Relaxed surfaces of CaSnBi2Mg4 (R-3m)

Miller indices refer to the conventional cell with roughly a = 4.8 Å, c = 35.0 Å. A slab's termination, or an adsorbate's site, needn't be the most stable one. Unless it was free, the lattice is the bulk crystal's, which may come from another functional.

A (10-14) slab (6 Bi, 3 Ca, 12 Mg and 3 Sn atoms), relaxed in r2SCAN:
24
Lattice="4.7627 0 0 0 12.839 0 0 0 24.9886" pbc="T T F"
Mg 0 5.587 7.88
Mg 2.381 1.422 8.201
Bi 2.381 7.107 8.227
Sn 0 2.876 8.655
Ca 0 9.349 8.952
Bi 2.381 11.559 9.086
Mg 2.381 4.345 9.61
Mg 0 0.155 10.028
Mg 2.381 7.281 11.209
Mg 0 3.193 11.607
Bi 0 8.775 12.073
Sn 2.381 4.653 12.494
Ca 2.381 11.072 12.494
Bi 0 0.531 12.916
Mg 0 6.112 13.381
Mg 2.381 2.025 13.779
Mg 0 9.15 14.96
Mg 2.381 4.96 15.379
Bi 2.381 10.585 15.902
Ca 0 12.796 16.037
Sn 0 6.43 16.333
Bi 2.381 2.198 16.761
Mg 2.381 7.883 16.788
Mg 0 3.719 17.109

A (0001) slab (2 Bi, 1 Ca, 4 Mg and 1 Sn atoms), relaxed in r2SCAN with the first 2 atoms held:
8
Lattice="4.7627 0 0 -2.3814 4.1246 0 0 0 24.6587" pbc="T T F"
Bi 0 0 12.235
Mg 0 2.75 13.241
Mg 0 0 7.782
Bi 0 2.75 8.401
Ca 2.381 1.375 10.385
Mg 0 0 15.175
Sn 0 2.75 16.242
Mg 2.381 1.375 16.876

A (10-17) slab (8 Bi, 4 Ca, 16 Mg and 4 Sn atoms), relaxed in r2SCAN with the first 13 atoms held:
32
Lattice="4.7627 0 0 -2.3814 15.0738 0 0 0 26.8549" pbc="T T F"
Sn 2.381 10.76 11.122
Mg 0 12.386 11.559
Mg 2.381 0.579 12.423
Bi 0 6.849 12.58
Ca 2.381 4.54 12.709
Bi 0 2.231 12.838
Mg 2.381 8.501 12.996
Mg 2.381 11.767 13.859
Sn 0 13.394 14.296
Mg 2.381 15.02 14.734
Mg 0 3.212 15.597
Bi 2.381 9.483 15.754
Ca 0 7.173 15.884
Mg 2.381 6.536 7.736
Sn 0 8.12 7.817
Mg 2.381 9.504 8.492
Bi 2.381 4.161 9.32
Mg 2.381 13.187 9.621
Bi 0 14.728 9.572
Ca 0 2.032 9.667
Mg 0 5.844 9.81
Mg 0 9.05 10.601
Bi 2.381 4.807 16.07
Mg 0 11.131 16.218
Mg 0 14.346 17.022
Sn 0 0.944 17.547
Mg 2.381 2.422 17.688
Mg 2.381 6.212 18.607
Ca 2.381 9.686 18.945
Mg 2.381 13.61 19.02
Bi 0 12.068 19.051
Bi 0 7.526 19.281

A (10-11) slab (12 Bi, 6 Ca, 24 Mg and 6 Sn atoms), relaxed in r2SCAN:
48
Lattice="9.5254 0 0 -2.3814 11.6827 0 0 0 27.3079" pbc="T T F"
Ca 0.002 0.378 7.958
Bi 2.432 2.022 8.588
Bi 7.094 2.022 8.573
Mg 2.359 4.837 8.596
Mg 7.166 4.836 8.561
Sn 4.762 6.048 9.458
Sn 0 6.099 9.471
Mg 4.713 8.839 9.584
Mg 0.046 8.874 9.606
Mg 4.769 3.046 9.924
Mg -0.006 3.121 9.946
Bi 2.39 10.232 10.342
Bi 7.132 10.12 10.402
Mg 7.14 7.095 10.815
Mg 2.381 7.178 10.837
Ca 2.397 0.59 11.585
Ca 7.128 0.589 11.588
Mg 0.019 5.441 12.378
Mg 4.743 5.437 12.369
Bi 0.007 2.502 12.84
Bi 4.757 2.508 12.833
Mg 2.388 9.466 13.201
Mg 7.138 9.457 13.32
Sn 2.381 6.569 13.654
Sn 7.144 6.569 13.654
Mg 7.15 3.682 13.988
Mg 2.375 3.672 14.106
Bi 0.006 10.631 14.475
Bi 4.756 10.637 14.468
Mg 0.02 7.702 14.939
Mg 4.743 7.698 14.93
Ca 0.016 0.868 15.72
Ca 4.747 0.867 15.722
Mg 2.381 5.961 16.471
Mg 7.148 6.044 16.493
Bi 7.156 3.018 16.906
Bi 2.373 2.907 16.966
Mg 4.769 10.018 17.361
Mg -0.006 10.093 17.384
Mg 0.05 4.3 17.724
Mg 4.716 4.265 17.702
Sn 4.763 7.04 17.837
Sn 0.001 7.091 17.85
Mg 2.403 8.302 18.712
Mg 7.122 8.302 18.747
Bi 2.33 11.117 18.72
Bi 7.194 11.117 18.735
Ca 7.142 1.078 19.35
